Relaxed crystal structures

Sr5Bi3O (I4/mcm), relaxed in r2SCAN+rVV10:
{"group": "I4/mcm", "cell": {"a": 8.822, "c": 15.297}, "sites": [["Sr", "4c", 0, 0, 0], ["Sr", "16l", 0.1475, 0.6475, 0.1532], ["Bi", "4a", 0, 0, 0.25], ["Bi", "8h", 0.3558, 0.8558, 0], ["O", "4b", 0, 0.5, 0.25]]}

Sr5Bi3O (Pnma), relaxed in r2SCAN+rVV10:
{"group": "Pnma", "cell": {"a": 13.088, "b": 10.362, "c": 9.062}, "sites": [["Sr", "8d", 0.0668, 0.0546, 0.1933], ["Sr", "4c", 0.2304, 0.25, 0.8214], ["Sr", "4c", 0.2762, 0.25, 0.3564], ["Sr", "4c", 0.0079, 0.25, 0.5233], ["Bi", "8d", 0.3268, 0.0153, 0.079], ["Bi", "4c", 0.4754, 0.25, 0.5959], ["O", "4c", 0.1006, 0.25, 0.304]]}
